Relaxed structures from a DFT study of interstitial H near the interface of SiO2 on 4H-SiC(1-100)

They can include metastable forms and reference structures, such as a clean host or a free molecule. Learned potentials proposed many of the starting structures, and made any amorphous part.

A periodic cell (C80H5O69Si112, charge +1), relaxed in r2SCAN:
266
Lattice="12.3112 0 0 0 10.0772 0 -0.1149 0.7693 25.09" pbc="T T T"
Si 7.629 5.165 0.188
Si 4.538 5.28 0.175
C 7.765 7.069 0.205
C 1.496 7.182 0.236
C 4.613 7.194 0.15
H 3.041 10.032 0.174
Si 10.756 5.144 0.349
Si 1.486 5.291 0.31
C 10.749 7.037 0.371
Si 6.102 2.692 1.139
Si 3.034 2.782 1.124
C 9.159 4.541 1.125
C 6.082 4.576 1.051
Si 3.062 7.764 1.13
Si 6.168 7.774 1.055
Si 9.191 2.696 1.226
Si 12.301 2.65 1.158
C -0.004 4.536 1.171
C 3.042 4.676 1.181
Si 9.219 7.759 1.199
Si 12.288 7.761 1.184
C 3.048 9.631 1.198
C 12.24 9.638 1.193
C 6.173 9.656 1.16
C 9.197 9.653 1.179
Si 1.504 0.195 2.042
Si 4.598 0.204 2.023
C 1.534 2.088 2.03
C 4.558 2.102 2.005
Si 7.67 0.19 2.091
Si 10.729 0.186 2.097
C 7.639 2.087 2.069
C 10.749 2.081 2.071
Si 6.115 5.218 2.876
Si 9.185 5.212 2.915
Si 12.288 5.201 2.947
Si 3.05 5.251 2.946
C 3.058 7.139 2.917
C 6.152 7.117 2.853
C 9.211 7.108 2.948
C 12.29 7.102 2.942
Si 1.517 2.707 3.816
Si 4.575 2.71 3.799
Si 7.655 2.706 3.83
Si 10.745 2.703 3.834
C 1.515 4.596 3.841
C 4.589 4.601 3.805
C 7.648 4.594 3.802
C 10.732 4.591 3.815
Si 1.517 7.747 3.824
Si 7.667 7.736 3.811
Si 10.751 7.732 3.836
Si 4.606 7.753 3.783
C 1.503 9.635 3.822
C 4.598 9.641 3.805
C 7.671 9.624 3.848
C 10.739 9.621 3.854
Si 3.05 0.184 4.699
Si 6.126 0.187 4.709
Si 9.206 0.182 4.734
Si 12.283 0.184 4.722
C 3.047 2.081 4.702
C 6.115 2.08 4.693
C 9.204 2.079 4.719
C 12.285 2.082 4.712
Si 1.506 5.226 5.615
Si 4.589 5.227 5.583
Si 7.66 5.226 5.585
Si 10.738 5.224 5.595
C 1.512 7.12 5.609
C 4.598 7.124 5.574
C 7.668 7.118 5.591
C 10.746 7.115 5.611
Si 3.042 2.704 6.473
Si 6.124 2.703 6.461
Si 9.209 2.705 6.492
Si 12.276 2.706 6.485
C 3.052 4.595 6.497
C 6.12 4.591 6.467
C 9.204 4.594 6.483
C 12.269 4.596 6.499
Si 3.058 7.742 6.482
Si 6.133 7.745 6.473
Si 9.207 7.743 6.49
Si 12.28 7.742 6.502
C 3.046 9.63 6.482
C 6.13 9.632 6.483
C 9.212 9.631 6.506
C 12.28 9.63 6.5
C 4.587 2.077 7.332
C 1.496 2.079 7.364
C 7.663 2.079 7.357
C 10.75 2.087 7.401
Si 1.505 10.261 7.377
Si 4.587 10.259 7.356
Si 7.67 10.262 7.372
Si 10.75 10.265 7.397
Si 6.12 5.223 8.234
C 6.141 7.115 8.248
Si 3.052 5.222 8.281
Si 9.206 5.227 8.262
Si 12.26 5.225 8.281
C 3.058 7.116 8.274
C 9.208 7.12 8.272
C 12.271 7.118 8.292
Si 1.485 2.696 9.132
Si 4.59 2.703 9.083
Si 7.661 2.705 9.123
C 7.654 4.593 9.1
Si 4.617 7.731 9.144
C 4.592 9.614 9.128
C 7.677 9.632 9.149
Si 10.749 2.712 9.189
C 1.487 4.586 9.155
C 4.605 4.592 9.172
C 10.726 4.604 9.214
Si 1.51 7.742 9.156
Si 7.672 7.747 9.152
Si 10.728 7.747 9.184
C 1.498 9.628 9.163
C 10.754 9.636 9.181
C 3.05 2.046 9.923
C 6.107 2.068 9.964
C 9.194 2.077 10.028
Si 3.057 10.225 10.013
Si 6.125 10.262 9.996
Si 9.212 10.271 10.047
C -0.018 2.096 10.12
Si -0.027 10.27 10.088
Si 7.646 5.232 10.843
Si 1.484 5.233 10.918
C 1.513 7.124 10.942
C 4.657 7.111 10.937
C 7.675 7.13 10.944
Si 4.644 5.218 10.981
Si 10.713 5.256 11.015
C 10.708 7.148 11.002
Si 3.034 2.696 11.618
Si 6.064 2.673 11.712
Si 9.206 2.683 11.796
C 3.031 4.585 11.756
C 9.12 4.559 11.779
Si 3.105 7.695 11.784
Si -0.035 7.764 11.814
Si 6.165 7.8 11.829
C 3.069 9.566 11.805
C 6.133 9.674 11.769
C 9.213 9.689 11.845
Si -0.017 2.747 11.935
C 6.204 4.547 11.858
C -0.051 4.644 11.933
Si 9.169 7.812 11.877
C -0.026 9.625 11.895
C 4.515 2.089 12.599
C 7.6 2.117 12.637
C 1.611 2.047 12.664
C 10.73 2.08 12.731
Si 1.564 10.221 12.692
Si 4.587 10.275 12.659
Si 7.641 10.331 12.673
Si 10.749 10.282 12.792
O 8.699 4.942 13.156
O 3.269 6.924 13.246
O 12.229 7.107 13.329
Si 7.151 4.444 13.507
Si 2.987 5.33 13.458
O 6.367 7.498 13.468
O 8.965 7.559 13.521
Si 0.09 5.509 13.592
H 10.649 2.476 13.752
O 7.307 2.837 13.894
O 2.126 2.51 13.972
Si 3.772 2.77 14.133
H 4.621 9.821 14.066
O 1.553 5.237 14.208
O 1.701 9.716 14.232
O 7.605 9.727 14.197
O 3.996 4.401 14.348
Si 7.64 8.099 14.322
O 10.784 9.79 14.376
O 6.636 5.132 14.847
O 11.383 5.103 14.817
O 4.237 2.079 15.496
Si 1.78 9.034 15.682
O 2.79 7.755 15.767
O 7.652 7.834 15.933
Si 11.162 9.427 15.901
O 0.243 8.605 16.045
Si 11.422 4.7 16.357
Si 6.111 5.158 16.36
O 5.104 6.419 16.484
O 10.85 3.236 16.64
O 10.015 8.514 16.643
O 2.322 10.138 16.75
O 11.29 0.693 16.781
Si 3.995 7.528 16.846
Si 4.235 2.823 16.929
H 10.365 6.677 16.922
O 5.509 3.797 16.986
O 2.969 3.816 17.114
O 0.501 4.953 17.13
O 10.23 5.712 17.12
O 4.649 9.019 17.11
O 7.493 5.235 17.193
Si 8.477 8.393 17.232
Si 11.601 2.064 17.513
O 0.86 2.428 17.597
Si 3.622 10.152 17.735
Si 1.545 3.883 17.835
O 7.818 9.702 17.936
O 4.23 1.565 17.953
Si 8.73 5.574 18.092
O 3.259 7.096 18.228
O 8.622 7.174 18.361
O 11.057 2.143 19.011
O 8.986 4.386 19.139
O 3.187 9.595 19.193
O 1.769 4.248 19.379
Si 8.046 10.231 19.503
Si 3.341 8.016 19.568
O 9.615 9.797 19.612
O 7.931 1.819 19.765
O 4.835 7.788 20.132
Si 8.591 3.26 20.339
O 11.696 8.152 20.341
O 7.022 9.34 20.437
O 2.092 7.604 20.476
Si 11.297 2.155 20.618
Si 10.678 9.366 20.761
Si 1.214 4.326 20.902
O 0.398 5.73 21.038
O 9.915 2.811 21.148
O 0.211 3.072 21.101
Si 0.618 7.34 21.078
Si 6.118 8.093 21.064
O 11.537 10.706 21.094
O 6.957 6.706 21.218
O 7.784 4.222 21.384
O 2.466 4.157 21.937
O 9.655 8.972 21.933
Si 7.805 5.674 22.162
O 9.254 6.43 22.339
O 5.498 8.366 22.518
O 0.614 7.898 22.576
Si 9.377 7.894 23.075
O 2.938 8.957 23.104
Si 2.76 4.511 23.495
Si 1.409 8.792 23.65
Si 4.474 8.935 23.616
O 7.313 5.474 23.701
O 0.77 10.304 23.682
O 4.962 10.501 23.739
O 4.109 5.422 23.75
O 7.648 0.897 23.855
O 10.496 0.872 23.885
O 1.468 5.422 23.896
O 7.995 8.234 23.897
H 10.698 5.499 24.027
O 10.655 8.135 24.042
Si 11.986 1.037 24.567
Si 6.173 1.119 24.557
Si 9.071 1.205 24.603
O 2.868 3.26 24.563
O 5.965 2.729 24.746
O -0.09 2.656 24.764
O 9.08 2.828 24.811

A periodic cell (C80H5O69Si112, charge +1), relaxed in r2SCAN:
266
Lattice="12.3112 0 0 0 10.0772 0 -0.1149 0.7693 25.09" pbc="T T T"
Si 7.627 5.159 0.198
Si 4.531 5.272 0.176
C 7.756 7.063 0.211
C 1.49 7.179 0.233
C 4.605 7.186 0.157
H 3.037 10.028 0.173
Si 1.482 5.288 0.31
Si 10.749 5.139 0.351
C 10.742 7.031 0.371
Si 6.098 2.684 1.137
Si 3.029 2.777 1.126
C 9.155 4.536 1.13
C 6.077 4.569 1.051
Si 3.055 7.76 1.132
Si 6.161 7.768 1.06
Si 12.297 2.647 1.159
Si 9.187 2.692 1.227
C 12.302 4.533 1.169
C 3.036 4.672 1.182
Si 9.214 7.755 1.201
Si 12.282 7.758 1.182
C 3.045 9.627 1.196
C 6.169 9.65 1.158
C 9.195 9.649 1.178
C 12.237 9.635 1.191
Si 1.501 0.192 2.043
Si 4.594 0.2 2.023
C 1.53 2.084 2.031
C 4.554 2.097 2.005
Si 7.666 0.186 2.09
Si 10.726 0.183 2.097
C 7.635 2.082 2.067
C 10.745 2.078 2.072
Si 3.046 5.247 2.947
Si 6.112 5.213 2.878
Si 9.182 5.209 2.919
Si 12.284 5.198 2.948
C 3.054 7.135 2.917
C 6.149 7.112 2.855
C 9.208 7.105 2.949
C 12.287 7.099 2.94
Si 1.514 2.704 3.818
Si 4.572 2.706 3.8
Si 7.653 2.702 3.83
Si 10.743 2.7 3.836
C 1.512 4.594 3.841
C 4.586 4.597 3.805
C 7.646 4.59 3.802
C 10.73 4.588 3.817
Si 1.514 7.745 3.824
Si 4.603 7.75 3.784
Si 7.664 7.733 3.813
Si 10.749 7.73 3.837
C 1.501 9.633 3.821
C 4.596 9.638 3.804
C 7.669 9.621 3.846
C 10.737 9.618 3.853
Si 3.049 0.182 4.699
Si 6.125 0.184 4.708
Si 9.204 0.179 4.734
Si 12.281 0.182 4.723
C 3.045 2.078 4.701
C 6.113 2.078 4.693
C 9.201 2.077 4.718
C 12.283 2.079 4.712
Si 1.506 5.224 5.616
Si 4.589 5.224 5.584
Si 7.659 5.223 5.587
Si 10.737 5.223 5.598
C 1.511 7.118 5.607
C 4.598 7.121 5.572
C 7.667 7.115 5.59
C 10.746 7.113 5.61
Si 3.042 2.703 6.473
Si 6.123 2.702 6.461
Si 9.208 2.703 6.493
Si 12.276 2.705 6.486
C 3.052 4.594 6.496
C 6.12 4.589 6.467
C 9.204 4.593 6.484
C 12.268 4.594 6.5
Si 3.058 7.74 6.481
Si 6.133 7.743 6.473
Si 9.207 7.741 6.49
Si 12.28 7.74 6.502
C 3.046 9.629 6.48
C 6.13 9.63 6.482
C 9.211 9.629 6.505
C 12.28 9.628 6.499
C 4.588 2.076 7.332
C 1.496 2.078 7.362
C 7.663 2.078 7.358
C 10.749 2.086 7.4
Si 1.506 10.261 7.375
Si 4.588 10.258 7.356
Si 7.67 10.261 7.372
Si 10.75 10.265 7.396
Si 6.122 5.222 8.236
C 6.143 7.115 8.246
Si 3.054 5.221 8.283
Si 9.207 5.226 8.265
Si 12.262 5.224 8.283
C -0.038 7.117 8.29
C 3.061 7.116 8.271
C 9.21 7.119 8.27
Si 1.487 2.697 9.131
Si 4.593 2.703 9.085
Si 7.663 2.705 9.125
C 7.655 4.593 9.104
Si 4.62 7.731 9.141
Si 7.674 7.746 9.15
C 4.595 9.614 9.127
C 7.678 9.631 9.149
Si 10.751 2.712 9.189
C 1.49 4.587 9.154
C 4.609 4.591 9.173
C 10.727 4.604 9.215
Si 1.513 7.742 9.154
Si 10.731 7.747 9.182
C 1.501 9.629 9.159
C 10.755 9.636 9.179
C 3.052 2.046 9.922
C 6.11 2.069 9.969
C 9.195 2.077 10.028
Si 3.059 10.226 10.011
Si 6.127 10.262 9.999
Si 9.214 10.272 10.046
C -0.015 2.098 10.116
Si -0.024 10.271 10.083
Si 7.648 5.232 10.85
Si 1.486 5.235 10.919
C 1.519 7.126 10.937
C 4.66 7.111 10.931
C 7.68 7.131 10.94
Si 4.647 5.218 10.984
Si 10.719 5.256 11.019
C 10.714 7.149 10.997
Si 3.038 2.699 11.617
Si 6.068 2.675 11.72
Si 9.209 2.685 11.798
C 3.035 4.587 11.754
C 9.124 4.561 11.782
Si 3.108 7.697 11.779
Si -0.028 7.765 11.811
Si 6.167 7.796 11.822
C 3.072 9.568 11.802
C 6.136 9.67 11.773
C 9.218 9.69 11.844
Si -0.013 2.755 11.932
C 6.209 4.55 11.874
C -0.044 4.65 11.933
Si 9.178 7.812 11.868
C -0.02 9.627 11.885
C 4.518 2.089 12.6
C 7.604 2.113 12.644
C 1.615 2.053 12.659
C 10.735 2.087 12.722
Si 1.566 10.228 12.686
Si 4.589 10.275 12.659
Si 7.647 10.326 12.677
Si 10.76 10.293 12.78
O 8.706 4.936 13.161
O 3.281 6.927 13.238
O 12.243 7.11 13.32
Si 7.163 4.442 13.531
Si 2.993 5.335 13.456
O 6.37 7.472 13.461
O 8.975 7.549 13.511
Si 0.09 5.511 13.608
H 10.662 2.474 13.748
O 7.312 2.83 13.902
O 2.13 2.519 13.965
Si 3.775 2.777 14.13
H 4.622 9.819 14.067
O 1.564 5.245 14.207
O 1.699 9.737 14.228
O 7.607 9.704 14.199
O 4.016 4.409 14.337
Si 7.645 8.074 14.301
O 10.805 9.822 14.363
O 11.382 5.103 14.804
O 6.714 5.111 14.912
O 4.229 2.096 15.502
O 2.786 7.756 15.729
Si 1.76 9.015 15.661
O 7.65 7.801 15.924
Si 11.21 9.429 15.872
O 0.237 8.521 15.975
Si 11.355 4.679 16.352
Si 6.083 5.184 16.386
O 5.054 6.425 16.423
O 11.011 3.104 16.468
O 9.97 8.693 16.622
O 11.519 0.626 16.793
Si 3.97 7.541 16.82
O 2.28 10.11 16.755
Si 4.213 2.848 16.931
O 5.511 3.802 16.999
O 2.967 3.869 17.1
O 0.445 4.942 17.148
O 10.105 5.443 17.079
Si 8.483 8.458 17.137
O 4.624 9.032 17.098
O 7.359 5.441 17.349
Si 11.704 2.039 17.474
O 0.935 2.441 17.727
Si 3.587 10.158 17.728
Si 1.545 3.943 17.844
O 4.182 1.579 17.947
Si 8.792 5.4 17.986
O 7.744 9.641 17.957
O 3.236 7.104 18.201
O 8.763 7.156 18.377
O 11.015 2.119 18.929
H 9.443 7.494 18.99
O 8.875 4.272 19.125
O 3.18 9.591 19.194
O 1.817 4.355 19.377
Si 3.301 8.007 19.549
Si 7.999 10.16 19.529
O 9.562 9.647 19.596
O 7.911 1.729 19.824
O 4.776 7.742 20.152
Si 8.563 3.196 20.361
O 2.031 7.598 20.434
O 11.621 8.09 20.356
Si 11.298 2.145 20.527
O 6.988 9.257 20.451
Si 10.659 9.35 20.772
Si 1.219 4.327 20.88
O 0.225 3.052 20.993
O 11.526 10.69 21.013
O 9.927 2.776 21.114
O 0.369 5.708 21.076
Si 0.585 7.315 21.082
Si 6.066 8.021 21.075
O 6.911 6.634 21.208
O 7.796 4.169 21.429
O 2.447 4.137 21.943
O 9.639 9.008 21.963
Si 7.793 5.641 22.166
O 9.224 6.452 22.298
O 5.479 8.305 22.537
O 0.598 7.914 22.563
Si 9.354 7.896 23.078
O 2.932 8.948 23.102
Si 2.75 4.503 23.496
Si 1.403 8.791 23.646
Si 4.466 8.916 23.623
O 7.327 5.463 23.711
O 0.765 10.304 23.677
O 4.974 10.476 23.726
O 4.102 5.413 23.75
O 7.649 0.893 23.853
O 10.495 0.87 23.884
O 1.463 5.423 23.895
O 7.975 8.225 23.9
H 10.68 5.499 24.026
O 10.638 8.12 24.039
Si 11.983 1.037 24.567
Si 6.171 1.108 24.554
Si 9.071 1.203 24.603
O 2.858 3.254 24.566
O 5.958 2.718 24.744
O -0.092 2.656 24.764
O 9.079 2.825 24.812

A periodic cell (C80H5O69Si112, charge -1), relaxed in r2SCAN:
266
Lattice="12.3112 0 0 0 10.0772 0 -0.1149 0.7693 25.09" pbc="T T T"
C 7.799 7.089 0.143
C 4.619 7.187 0.148
Si 7.624 5.185 0.163
Si 4.535 5.268 0.16
H 3.05 10.023 0.174
Si 10.774 5.148 0.336
Si 1.494 5.284 0.319
C 10.766 7.043 0.342
C 1.513 7.177 0.263
Si 6.188 7.775 1.02
Si 6.111 2.701 1.137
Si 3.043 2.78 1.135
C 6.086 4.586 1.058
C 9.163 4.55 1.109
Si 3.075 7.76 1.131
Si -0.003 2.652 1.156
Si 9.198 2.706 1.215
C 0.002 4.539 1.19
C 3.05 4.672 1.193
Si 9.235 7.765 1.161
Si 12.297 7.759 1.179
C 3.059 9.631 1.201
C 12.246 9.64 1.189
C 6.181 9.66 1.156
C 9.207 9.662 1.17
Si 1.51 0.196 2.036
Si 4.61 0.207 2.019
C 1.539 2.088 2.039
C 4.57 2.105 2.014
Si 7.681 0.194 2.08
Si 10.736 0.191 2.087
C 7.648 2.092 2.066
C 10.754 2.087 2.072
C 6.167 7.124 2.839
Si 6.122 5.224 2.87
Si 9.192 5.22 2.898
Si 3.06 5.254 2.949
C -0.015 7.106 2.947
C 3.071 7.142 2.926
C 9.221 7.117 2.928
Si 12.295 5.205 2.951
Si 1.523 2.712 3.818
Si 4.586 2.716 3.801
Si 7.665 2.713 3.825
Si 10.752 2.71 3.831
C 1.524 4.602 3.849
C 4.599 4.607 3.812
C 7.658 4.601 3.798
C 10.735 4.598 3.817
Si 7.68 7.742 3.798
Si 10.757 7.737 3.828
Si 1.525 7.751 3.823
Si 4.621 7.757 3.777
C 1.512 9.64 3.822
C 4.609 9.646 3.805
C 7.681 9.631 3.843
C 10.746 9.627 3.851
Si -0.021 0.19 4.72
Si 3.06 0.189 4.697
Si 6.138 0.193 4.706
Si 9.214 0.188 4.731
C -0.02 2.088 4.715
C 3.056 2.086 4.704
C 6.127 2.087 4.696
C 9.211 2.086 4.72
Si 1.515 5.232 5.619
Si 4.599 5.234 5.585
Si 7.669 5.233 5.582
Si 10.743 5.232 5.595
C 1.52 7.127 5.612
C 4.611 7.131 5.573
C 7.678 7.126 5.585
C 10.752 7.123 5.609
Si -0.028 2.714 6.487
Si 3.051 2.712 6.474
Si 6.134 2.711 6.463
Si 9.217 2.713 6.494
C 3.061 4.603 6.501
C 6.131 4.599 6.469
C 9.211 4.603 6.487
C 12.275 4.604 6.502
Si -0.025 7.749 6.504
Si 3.069 7.748 6.482
Si 6.145 7.752 6.473
Si 9.215 7.75 6.491
C -0.023 9.637 6.5
C 3.056 9.638 6.481
C 6.14 9.639 6.483
C 9.22 9.639 6.506
C 4.596 2.085 7.334
C 1.504 2.088 7.365
C 7.672 2.087 7.361
C 10.757 2.096 7.402
Si 1.515 10.269 7.377
Si 4.597 10.266 7.358
Si 7.679 10.27 7.375
Si 10.758 10.273 7.399
Si 6.129 5.232 8.239
C 6.152 7.125 8.249
Si 3.06 5.23 8.287
Si 9.214 5.236 8.268
Si 12.267 5.234 8.287
C -0.034 7.127 8.294
C 3.069 7.125 8.274
C 9.215 7.13 8.274
Si 1.494 2.706 9.136
Si 4.599 2.712 9.088
Si 7.669 2.716 9.13
C 7.661 4.604 9.106
C 4.601 9.624 9.128
Si 10.758 2.722 9.193
C 1.495 4.597 9.158
C 4.614 4.602 9.174
C 10.733 4.614 9.219
Si 4.629 7.74 9.15
Si 1.52 7.751 9.158
Si 7.681 7.756 9.163
Si 10.734 7.757 9.195
C 1.509 9.638 9.159
C 7.685 9.642 9.15
C 10.763 9.646 9.182
C 3.058 2.055 9.925
C 6.114 2.079 9.968
C 9.202 2.088 10.029
Si 3.065 10.234 10.02
Si 6.133 10.272 10.002
C -0.009 2.108 10.117
Si -0.015 10.28 10.091
Si 9.221 10.28 10.054
Si 1.487 5.244 10.93
Si 7.65 5.244 10.856
C 1.524 7.135 10.937
C 4.67 7.122 10.939
Si 4.651 5.228 10.991
Si 10.723 5.268 11.031
C 7.683 7.142 10.953
C 10.711 7.161 11.01
Si 3.041 2.706 11.627
Si 6.069 2.685 11.723
Si 9.215 2.696 11.802
C 3.038 4.594 11.755
C 9.124 4.572 11.784
Si 3.114 7.704 11.786
Si -0.024 7.776 11.817
C 3.077 9.575 11.807
C 6.141 9.685 11.769
C 9.222 9.702 11.842
Si -0.011 2.764 11.94
C 6.209 4.558 11.866
C -0.043 4.661 11.944
Si 6.177 7.812 11.854
Si 9.171 7.826 11.907
C -0.012 9.637 11.885
C 4.519 2.097 12.606
C 7.609 2.128 12.632
C 1.615 2.055 12.662
C 10.738 2.096 12.723
Si 1.571 10.226 12.712
Si 4.596 10.283 12.665
Si 7.653 10.342 12.678
Si 10.765 10.299 12.791
O 8.698 4.96 13.156
O 3.287 6.928 13.238
O -0.052 7.123 13.319
Si 7.155 4.457 13.536
Si 2.993 5.337 13.466
O 6.376 7.524 13.487
O 8.951 7.588 13.542
Si 0.083 5.526 13.638
H 10.669 2.478 13.752
O 7.317 2.842 13.888
O 2.124 2.529 13.961
H 4.633 9.823 14.068
Si 3.768 2.773 14.15
O 1.566 5.25 14.206
O 1.725 9.726 14.245
O 7.605 9.757 14.197
O 4.005 4.401 14.338
O 10.823 9.814 14.344
Si 7.638 8.13 14.387
O 11.379 5.148 14.827
O 6.629 5.118 14.872
O 4.198 2.063 15.508
O 2.764 7.727 15.745
Si 1.739 8.993 15.693
Si 11.159 9.408 15.887
O 7.586 7.907 15.987
O 0.209 8.52 15.96
O 11.002 3.118 16.396
Si 11.318 4.705 16.391
Si 6.089 5.149 16.4
O 5.037 6.383 16.444
O 9.903 8.668 16.535
O 11.461 0.637 16.753
Si 3.953 7.496 16.843
O 2.261 10.065 16.801
Si 4.184 2.806 16.955
O 5.47 3.766 16.976
O 2.931 3.814 17.114
O 10.105 5.473 17.112
O 4.601 8.99 17.111
O 0.438 4.916 17.162
O 7.409 5.293 17.262
Si 8.494 8.425 17.301
Si 11.634 2.049 17.446
O 0.886 2.394 17.688
Si 3.569 10.097 17.778
Si 1.502 3.883 17.861
O 4.156 1.528 17.961
Si 8.774 5.579 18.038
O 7.882 9.726 18.082
O 3.212 7.055 18.217
O 8.636 7.183 18.358
O 10.926 2.216 18.867
H 10.559 9.018 18.935
O 8.844 4.462 19.206
O 3.201 9.504 19.243
O 1.792 4.237 19.403
Si 3.374 7.911 19.593
Si 7.865 10.41 19.623
O 7.585 2.007 19.73
O 4.892 7.649 20.073
O 9.298 10.343 20.233
Si 8.459 3.306 20.322
O 11.981 8.133 20.351
Si 10.688 9.303 20.382
Si 11.168 2.084 20.483
O 6.794 9.451 20.463
O 2.271 7.425 20.629
O 11.597 10.65 20.849
Si 1.154 4.233 20.898
O 0.093 3.028 20.997
Si 6.102 8.091 21.047
O 9.812 2.791 21.059
O 0.431 5.658 21.124
Si 0.723 7.262 21.129
O 7.055 6.788 21.259
O 7.692 4.213 21.465
O 9.882 8.607 21.688
O 2.394 4.012 21.979
Si 7.783 5.662 22.193
O 9.266 6.267 22.504
O 5.421 8.29 22.5
O 0.716 7.75 22.669
Si 9.472 7.827 22.978
O 2.932 9.025 23.152
Si 2.729 4.451 23.493
Si 4.47 8.928 23.605
O 7.191 5.491 23.715
Si 1.409 8.772 23.658
O 0.75 10.276 23.677
O 4.997 10.483 23.727
O 4.075 5.384 23.755
O 8.077 8.25 23.837
O 7.653 0.906 23.855
O 10.495 0.866 23.869
O 1.454 5.362 23.937
H 10.767 5.461 24.037
O 10.7 8.136 24.019
Si 11.982 1.028 24.547
Si 6.183 1.122 24.548
Si 9.08 1.209 24.582
O 2.876 3.224 24.593
O -0.087 2.648 24.771
O 5.965 2.731 24.751
O 9.091 2.831 24.808
